Relaxed structures from a DFT study of Ti on Si's site paired with one Si vacancy in TiSi (Pnma)

They can include metastable forms and reference structures, such as a clean host or a free molecule. Learned potentials proposed many of the starting structures, and made any amorphous part.

A periodic cell (Si46Ti49), relaxed in r2SCAN:
95
Lattice="6.5063 0 9.9791 6.5063 0 -9.9791 6.5063 10.8941 0" pbc="T T T"
Si 12.731 9.998 -8.196
Ti 10.905 8.171 -8.132
Ti 8.594 2.881 -6.862
Ti 8.611 6.364 -6.851
Si 13.276 8.15 -6.765
Si 6.913 0.91 -6.733
Si 10.036 4.584 -5.689
Si 10.04 8.191 -5.721
Ti 5.373 2.703 -5.64
Ti 11.86 6.36 -5.633
Ti 11.877 10.004 -5.64
Ti 14.166 8.151 -4.351
Ti 7.674 0.914 -4.329
Si 9.496 2.73 -4.304
Ti 7.654 4.559 -4.349
Si 9.471 6.383 -4.266
Si 9.471 9.994 -4.275
Si 16.008 9.992 -4.311
Si 6.222 2.728 -3.22
Si 6.213 6.351 -3.216
Si 12.73 6.354 -3.217
Si 12.742 9.981 -3.227
Ti 4.409 0.898 -3.137
Ti 10.884 0.912 -3.146
Ti 10.898 4.559 -3.127
Ti 10.912 8.184 -3.144
Ti 8.624 2.735 -1.861
Ti 8.614 6.351 -1.853
Ti 8.613 9.975 -1.871
Ti 15.131 9.976 -1.859
Si 6.813 0.905 -1.779
Si 6.793 4.536 -1.773
Si 13.3 4.543 -1.765
Ti 15.137 6.338 -1.847
Si 6.782 8.158 -1.767
Si 13.306 8.168 -1.775
Si 10.046 0.91 -0.724
Si 3.493 0.957 -0.716
Si 10.053 4.537 -0.717
Si 10.048 8.162 -0.735
Si 16.552 8.168 -0.714
Ti 11.857 9.997 -0.658
Ti 5.38 2.705 -0.65
Ti 11.885 2.722 -0.621
Si 3.498 4.446 -0.611
Ti 5.336 6.325 -0.647
Ti 11.873 6.354 -0.641
Ti 18.378 9.984 -0.628
Ti 1.165 0.879 0.645
Ti 7.654 0.918 0.648
Ti 7.669 4.544 0.633
Ti 7.656 8.168 0.64
Ti 14.17 8.16 0.633
Si 9.478 2.719 0.727
Ti 14.143 4.562 0.654
Si 15.988 6.338 0.712
Si 9.486 6.351 0.72
Si 9.49 9.99 0.677
Si 15.982 9.996 0.724
Ti 4.464 0.933 1.642
Si 6.204 2.759 1.748
Si 12.783 2.707 1.776
Si 6.216 6.352 1.761
Si 12.717 6.358 1.764
Si 12.743 9.97 1.759
Ti 10.918 0.917 1.86
Ti 10.913 4.524 1.856
Ti 4.404 4.567 1.873
Ti 10.906 8.17 1.85
Ti 8.592 2.703 3.138
Ti 8.619 6.344 3.134
Ti 8.588 9.851 3.099
Ti 15.095 10.011 3.137
Si 6.683 0.92 3.218
Si 6.801 4.554 3.205
Si 13.265 4.567 3.225
Si 13.301 8.16 3.207
Ti 3.507 0.928 4.037
Si 10.045 0.91 4.261
Si 10.047 4.516 4.27
Si 10.04 8.136 4.282
Ti 5.37 2.824 4.372
Ti 11.857 6.353 4.352
Ti 11.879 9.908 4.363
Ti 7.632 0.908 5.625
Ti 7.646 4.528 5.628
Ti 14.146 8.18 5.625
Si 9.476 2.712 5.717
Si 9.474 6.328 5.713
Si 6.211 2.727 6.786
Si 12.709 9.98 6.778
Ti 10.892 4.532 6.877
Ti 10.891 8.149 6.851
Ti 8.603 2.724 8.12
Si 6.795 0.901 8.213

A periodic cell (Si46Ti49), relaxed in r2SCAN:
95
Lattice="6.5063 0 9.9791 6.5063 0 -9.9791 6.5063 10.8941 0" pbc="T T T"
Si 12.74 10.001 -8.197
Ti 10.907 8.183 -8.133
Ti 8.605 2.788 -6.852
Ti 8.621 6.353 -6.848
Si 13.292 8.168 -6.764
Si 6.862 0.907 -6.741
Si 10.036 4.565 -5.695
Si 10.037 8.187 -5.721
Ti 5.364 2.708 -5.637
Ti 11.862 6.363 -5.633
Ti 11.87 9.999 -5.637
Ti 7.675 0.907 -4.336
Si 9.506 2.72 -4.289
Ti 7.657 4.548 -4.346
Si 9.473 6.373 -4.269
Ti 14.163 8.16 -4.346
Si 9.462 9.992 -4.277
Si 16.012 9.988 -4.289
Si 6.226 2.719 -3.224
Si 6.22 6.347 -3.219
Si 12.727 6.361 -3.219
Si 12.732 9.989 -3.224
Ti 4.395 0.907 -3.149
Ti 10.897 0.907 -3.142
Ti 10.917 4.545 -3.13
Ti 10.904 8.181 -3.143
Ti 8.606 2.727 -1.851
Ti 8.609 6.349 -1.856
Ti 15.115 6.359 -1.856
Ti 8.619 9.951 -1.868
Ti 15.112 9.981 -1.851
Si 6.793 0.907 -1.77
Si 6.782 4.531 -1.777
Si 13.293 4.538 -1.781
Si 6.786 8.17 -1.781
Si 13.288 8.177 -1.777
Si 3.464 0.907 -0.784
Si 10.088 0.907 -0.74
Si 3.542 4.544 -0.735
Si 10.048 4.532 -0.721
Si 10.049 8.164 -0.735
Si 16.554 8.176 -0.721
Ti 5.343 2.707 -0.642
Ti 11.866 2.749 -0.624
Ti 5.358 6.356 -0.648
Ti 11.865 6.352 -0.648
Ti 11.85 10.001 -0.642
Ti 18.372 9.959 -0.624
Ti 1.162 0.907 0.641
Ti 7.656 4.548 0.627
Ti 14.156 4.536 0.629
Ti 7.65 8.172 0.629
Ti 14.162 8.16 0.627
Ti 7.639 0.907 0.653
Si 2.963 2.732 0.697
Si 9.47 2.711 0.718
Si 9.479 6.352 0.717
Si 15.985 6.356 0.717
Si 9.469 9.976 0.697
Si 15.976 9.997 0.718
Ti 4.45 0.907 1.663
Ti 10.909 0.907 1.85
Si 6.236 2.748 1.775
Si 12.74 2.707 1.782
Ti 10.907 4.525 1.846
Si 12.726 6.343 1.763
Si 6.22 6.365 1.763
Si 12.742 9.96 1.775
Ti 4.4 4.546 1.856
Ti 10.907 8.162 1.855
Ti 8.583 2.698 3.137
Ti 8.621 6.355 3.131
Ti 8.605 9.92 3.127
Ti 15.089 10.01 3.137
Si 13.292 4.54 3.216
Si 6.813 4.571 3.2
Si 13.319 8.137 3.2
Si 6.657 0.907 3.251
Ti 3.698 0.907 4.13
Si 10.033 0.907 4.259
Si 10.038 4.521 4.258
Ti 11.862 6.345 4.346
Si 10.036 8.143 4.284
Ti 5.425 2.877 4.42
Ti 11.931 9.831 4.42
Ti 7.628 0.907 5.62
Ti 7.634 4.528 5.627
Ti 14.141 8.18 5.627
Si 9.462 2.716 5.702
Si 9.473 6.335 5.71
Ti 10.903 4.526 6.837
Ti 10.917 8.163 6.849
Si 6.263 2.651 6.884
Si 12.769 10.057 6.884
Ti 8.619 2.757 8.111

A periodic cell (Si46Ti49), relaxed in r2SCAN:
95
Lattice="6.5063 0 9.9791 6.5063 0 -9.9791 6.5063 10.8941 0" pbc="T T T"
Si 12.718 9.991 -8.198
Ti 10.888 8.174 -8.141
Ti 8.579 2.86 -6.869
Ti 8.617 6.355 -6.853
Si 6.88 0.905 -6.762
Si 13.229 8.116 -6.768
Ti 5.361 2.699 -5.655
Si 10.056 4.55 -5.695
Si 10.055 8.171 -5.713
Ti 11.869 6.322 -5.638
Ti 11.87 10 -5.639
Ti 7.662 0.887 -4.378
Si 9.544 2.593 -4.431
Ti 7.683 4.524 -4.38
Ti 14.166 8.177 -4.362
Si 16.049 10.07 -4.402
Si 9.486 6.356 -4.27
Si 9.492 9.978 -4.257
Si 6.247 2.72 -3.274
Ti 10.947 0.896 -3.155
Si 6.229 6.361 -3.239
Si 12.718 6.355 -3.222
Si 12.73 9.995 -3.226
Ti 4.405 0.915 -3.129
Ti 10.9 4.504 -3.142
Ti 10.902 8.173 -3.118
Ti 8.647 2.716 -1.928
Ti 8.634 6.359 -1.864
Ti 15.106 6.392 -1.878
Ti 15.142 10.003 -1.908
Si 6.815 0.925 -1.787
Si 6.829 4.56 -1.825
Si 13.312 4.554 -1.767
Si 6.812 8.161 -1.756
Si 13.291 8.189 -1.781
Ti 8.644 9.998 -1.818
Ti 5.35 2.813 -0.797
Si 3.603 0.928 -0.685
Si 10.055 0.917 -0.737
Si 10.031 4.527 -0.729
Si 3.492 4.584 -0.732
Ti 5.343 6.36 -0.668
Si 10.04 8.19 -0.676
Si 16.538 8.196 -0.741
Ti 11.878 2.732 -0.627
Ti 11.852 6.364 -0.647
Ti 11.89 10.006 -0.63
Ti 18.38 9.984 -0.625
Ti 7.58 4.463 0.612
Ti 14.173 4.53 0.641
Ti 14.121 8.235 0.643
Ti 1.194 0.912 0.684
Ti 7.673 0.886 0.659
Si 9.439 2.716 0.713
Si 9.436 6.33 0.714
Si 15.922 6.412 0.684
Ti 7.663 8.189 0.652
Si 15.971 10.002 0.71
Si 3.092 2.714 0.777
Si 9.586 10.051 0.842
Ti 5.576 2.293 1.692
Si 6.219 6.348 1.739
Si 12.73 2.717 1.777
Ti 10.894 4.533 1.84
Ti 4.326 4.685 1.842
Si 12.727 6.356 1.751
Ti 10.9 0.914 1.854
Ti 10.899 8.142 1.881
Si 12.566 10.122 1.85
Ti 8.571 2.685 3.126
Si 6.688 4.41 3.064
Ti 8.565 6.3 3.134
Ti 15.107 9.971 3.137
Si 13.268 4.559 3.203
Si 13.307 8.158 3.175
Ti 8.492 9.792 3.158
Si 6.739 0.889 3.364
Ti 3.749 0.807 3.524
Si 10.028 4.511 4.249
Si 10.031 0.902 4.269
Ti 11.857 6.35 4.339
Si 10.024 8.124 4.281
Ti 5.43 2.778 4.465
Ti 11.949 9.834 4.455
Ti 7.62 4.535 5.58
Ti 14.163 8.17 5.618
Ti 7.686 0.887 5.706
Si 9.47 2.722 5.713
Si 9.463 6.33 5.704
Si 6.267 2.716 6.828
Ti 10.915 4.535 6.831
Ti 10.903 8.179 6.83
Si 12.766 9.977 6.829
Ti 8.638 2.713 8.153
Si 6.819 0.905 8.265

A periodic cell (Si46Ti49), relaxed in r2SCAN:
95
Lattice="6.5063 0 9.9791 6.5063 0 -9.9791 6.5063 10.8941 0" pbc="T T T"
Si 12.731 10.001 -8.188
Ti 10.9 8.174 -8.125
Ti 8.578 2.893 -6.861
Ti 8.608 6.37 -6.84
Si 13.257 8.147 -6.758
Si 6.914 0.908 -6.724
Si 10.055 4.572 -5.693
Si 10.058 8.182 -5.714
Ti 5.36 2.692 -5.633
Ti 11.863 6.35 -5.626
Ti 11.867 10.018 -5.633
Ti 7.657 0.908 -4.314
Si 9.487 2.734 -4.294
Ti 7.65 4.57 -4.348
Si 9.474 6.378 -4.266
Ti 14.157 8.139 -4.348
Si 9.472 9.994 -4.274
Si 15.994 9.976 -4.294
Ti 4.408 0.908 -3.155
Ti 10.892 0.908 -3.175
Si 6.225 2.732 -3.215
Si 12.727 6.347 -3.215
Si 6.22 6.362 -3.215
Si 12.731 9.978 -3.215
Ti 10.898 4.551 -3.129
Ti 10.908 8.177 -3.137
Ti 8.614 6.359 -1.853
Ti 15.12 6.351 -1.853
Ti 8.611 9.987 -1.866
Si 6.796 0.908 -1.769
Ti 8.615 2.737 -1.849
Si 6.791 4.545 -1.772
Si 13.296 4.538 -1.769
Si 6.79 8.171 -1.769
Si 13.297 8.165 -1.772
Ti 15.121 9.972 -1.849
Si 3.543 0.908 -0.754
Si 10.045 0.908 -0.735
Si 3.54 4.537 -0.729
Si 10.047 4.545 -0.717
Si 10.046 8.173 -0.729
Si 16.553 8.165 -0.718
Ti 5.375 2.73 -0.618
Ti 11.873 2.726 -0.63
Ti 5.361 6.349 -0.64
Ti 11.867 6.36 -0.64
Ti 11.881 9.98 -0.618
Ti 18.379 9.984 -0.63
Ti 1.175 0.908 0.649
Ti 7.671 0.908 0.631
Ti 7.651 4.54 0.637
Ti 14.154 4.537 0.645
Ti 7.647 8.172 0.645
Ti 14.157 8.17 0.637
Si 2.981 2.723 0.708
Si 9.477 2.722 0.716
Si 15.983 6.348 0.724
Si 9.477 6.362 0.724
Si 9.487 9.987 0.707
Si 15.983 9.988 0.716
Ti 4.493 0.908 1.715
Si 12.731 2.708 1.792
Si 6.218 6.349 1.77
Si 12.724 6.361 1.77
Ti 10.896 0.908 1.862
Si 6.295 2.665 1.854
Ti 4.419 4.526 1.85
Ti 10.9 4.536 1.854
Ti 10.925 8.184 1.85
Si 12.802 10.045 1.854
Ti 8.634 2.751 3.125
Ti 8.608 6.34 3.139
Ti 8.579 9.817 3.118
Ti 15.141 9.959 3.125
Si 6.783 4.524 3.207
Si 13.257 4.563 3.221
Si 13.289 8.186 3.207
Ti 3.422 0.908 4.056
Si 9.994 0.908 4.244
Si 10.058 4.528 4.266
Si 10.055 8.138 4.286
Ti 5.344 2.741 4.356
Ti 11.863 6.36 4.353
Ti 11.85 9.969 4.356
Ti 7.63 0.908 5.631
Ti 7.647 4.519 5.619
Ti 14.153 8.191 5.619
Si 9.472 2.716 5.706
Si 9.474 6.332 5.713
Si 6.211 2.726 6.771
Ti 10.908 4.533 6.842
Si 12.717 9.984 6.771
Ti 10.898 8.159 6.85
Ti 8.611 2.723 8.113
Si 6.794 0.908 8.208

A periodic cell (Si46Ti49), relaxed in r2SCAN:
95
Lattice="6.5063 0 9.9791 6.5063 0 -9.9791 6.5063 10.8941 0" pbc="T T T"
Si 12.708 10.002 -8.206
Ti 10.894 8.178 -8.132
Si 6.806 0.902 -6.76
Ti 8.468 2.869 -6.753
Ti 8.605 6.361 -6.844
Si 13.256 8.152 -6.76
Si 10.026 4.57 -5.682
Si 10.035 8.18 -5.715
Ti 5.344 2.711 -5.642
Ti 11.867 6.349 -5.638
Ti 11.855 9.994 -5.634
Ti 7.671 0.903 -4.384
Si 9.563 2.612 -4.395
Ti 7.675 4.524 -4.36
Ti 14.184 8.179 -4.357
Si 16.053 10.078 -4.391
Si 9.482 6.368 -4.256
Si 9.469 9.982 -4.27
Ti 4.435 0.894 -3.198
Si 6.239 2.719 -3.244
Si 6.218 6.347 -3.221
Si 12.735 6.352 -3.218
Si 12.753 9.979 -3.235
Ti 10.94 0.894 -3.141
Ti 10.903 4.528 -3.136
Ti 10.913 8.179 -3.122
Ti 8.646 2.719 -1.912
Ti 8.629 6.356 -1.853
Ti 15.155 9.982 -1.907
Si 6.83 0.894 -1.796
Si 6.819 4.542 -1.787
Si 13.311 4.538 -1.75
Ti 15.143 6.323 -1.843
Si 13.325 8.164 -1.783
Ti 8.617 9.961 -1.847
Si 6.791 8.149 -1.744
Si 3.544 0.907 -0.838
Si 10.04 0.909 -0.732
Ti 5.413 2.724 -0.724
Si 10.044 4.536 -0.726
Ti 5.337 6.334 -0.654
Ti 11.859 6.364 -0.651
Si 10.045 8.198 -0.685
Si 16.547 8.174 -0.724
Ti 11.885 9.981 -0.666
Ti 11.869 2.718 -0.634
Si 3.517 4.419 -0.58
Ti 18.376 9.993 -0.63
Ti 1.149 0.895 0.628
Ti 7.635 0.911 0.642
Ti 7.658 4.539 0.629
Ti 14.152 8.19 0.636
Si 9.451 2.721 0.711
Ti 14.209 4.485 0.683
Si 9.473 6.362 0.712
Si 15.961 6.37 0.706
Ti 7.709 8.245 0.655
Si 15.96 9.996 0.715
Si 9.65 10.168 0.831
Ti 3.451 2.355 1.133
Si 6.26 6.396 1.731
Si 12.729 6.351 1.74
Si 6.066 2.692 1.754
Si 12.734 2.715 1.775
Ti 10.89 4.538 1.842
Si 12.62 10.032 1.81
Ti 10.875 0.919 1.851
Ti 4.423 4.694 1.899
Ti 10.896 8.162 1.869
Ti 8.565 2.7 3.122
Ti 8.619 6.361 3.134
Ti 8.512 9.869 3.144
Ti 15.091 9.999 3.132
Si 6.806 4.557 3.165
Si 13.22 4.585 3.218
Si 13.313 8.155 3.174
Si 6.658 0.903 3.27
Ti 3.807 0.839 3.611
Si 10.02 0.908 4.253
Si 10.031 4.524 4.264
Ti 11.85 6.376 4.348
Si 10.033 8.161 4.284
Ti 5.404 2.85 4.372
Ti 11.971 9.835 4.444
Ti 7.648 0.899 5.639
Ti 7.646 4.54 5.617
Ti 14.149 8.161 5.623
Si 9.467 2.717 5.714
Si 9.479 6.342 5.716
Si 6.235 2.728 6.781
Ti 10.9 8.177 6.841
Si 12.755 9.97 6.815
Ti 10.897 4.529 6.878
Ti 8.621 2.713 8.14
Si 6.805 0.905 8.214

A periodic cell (Si46Ti49), relaxed in r2SCAN:
95
Lattice="6.5063 0 9.9791 6.5063 0 -9.9791 6.5063 10.8941 0" pbc="T T T"
Si 12.728 10 -8.195
Ti 10.902 8.177 -8.126
Ti 8.598 2.835 -6.878
Ti 8.618 6.354 -6.847
Si 13.279 8.159 -6.761
Si 6.889 0.907 -6.737
Si 10.037 4.569 -5.697
Si 10.037 8.191 -5.717
Ti 5.365 2.703 -5.632
Ti 11.859 6.363 -5.63
Ti 11.871 10.005 -5.632
Ti 7.675 0.907 -4.333
Si 9.51 2.707 -4.314
Ti 7.66 4.548 -4.349
Si 9.474 6.376 -4.27
Ti 14.166 8.159 -4.349
Si 9.475 9.996 -4.267
Si 16.016 10.001 -4.314
Si 6.229 2.721 -3.225
Si 6.222 6.353 -3.218
Si 12.728 6.354 -3.218
Si 12.736 9.986 -3.225
Ti 4.409 0.907 -3.134
Ti 10.895 0.907 -3.135
Ti 10.9 4.554 -3.13
Ti 10.91 8.183 -3.136
Ti 8.613 2.723 -1.864
Ti 8.615 6.352 -1.854
Ti 15.121 6.356 -1.854
Ti 8.616 9.96 -1.86
Ti 15.119 9.985 -1.864
Si 6.762 0.907 -1.76
Si 6.794 4.538 -1.775
Si 13.303 4.539 -1.764
Si 6.797 8.169 -1.764
Si 13.3 8.17 -1.775
Si 10.032 0.907 -0.722
Si 3.538 4.541 -0.724
Si 10.042 4.53 -0.718
Si 10.044 8.166 -0.724
Si 16.549 8.178 -0.718
Ti 5.375 2.746 -0.636
Ti 11.861 2.715 -0.631
Ti 5.356 6.355 -0.644
Ti 11.862 6.353 -0.644
Ti 11.881 9.961 -0.636
Ti 18.368 9.993 -0.631
Ti 7.64 0.907 0.644
Si 2.972 2.695 0.616
Ti 7.655 4.55 0.629
Ti 14.164 4.538 0.646
Ti 7.657 8.17 0.646
Ti 14.161 8.158 0.628
Si 9.479 10.013 0.615
Ti 1.153 0.907 0.659
Si 9.463 2.717 0.726
Si 9.478 6.349 0.718
Si 15.984 6.359 0.718
Si 15.969 9.991 0.726
Ti 4.464 0.907 1.508
Si 12.728 2.708 1.784
Si 6.237 2.752 1.771
Si 12.72 6.347 1.764
Si 6.214 6.361 1.764
Si 12.743 9.956 1.771
Ti 10.895 0.907 1.863
Ti 4.393 4.54 1.853
Ti 10.902 4.53 1.853
Ti 10.899 8.168 1.853
Ti 8.582 2.696 3.14
Ti 8.618 6.354 3.132
Ti 8.598 9.873 3.101
Ti 15.088 10.012 3.14
Si 6.657 0.907 3.232
Si 13.279 4.549 3.218
Si 6.809 4.566 3.204
Si 13.316 8.142 3.204
Ti 3.625 0.907 4.029
Si 10.04 0.907 4.27
Si 10.037 4.517 4.262
Ti 11.859 6.345 4.349
Si 10.037 8.139 4.282
Ti 5.404 2.848 4.391
Ti 11.91 9.86 4.391
Ti 7.638 0.907 5.633
Ti 7.646 4.527 5.63
Ti 14.153 8.181 5.63
Si 9.475 2.712 5.712
Si 9.474 6.332 5.709
Si 6.223 2.72 6.798
Ti 10.91 4.525 6.844
Ti 10.9 8.154 6.849
Si 12.729 9.988 6.798
Ti 8.616 2.747 8.119
Si 6.853 0.907 8.238
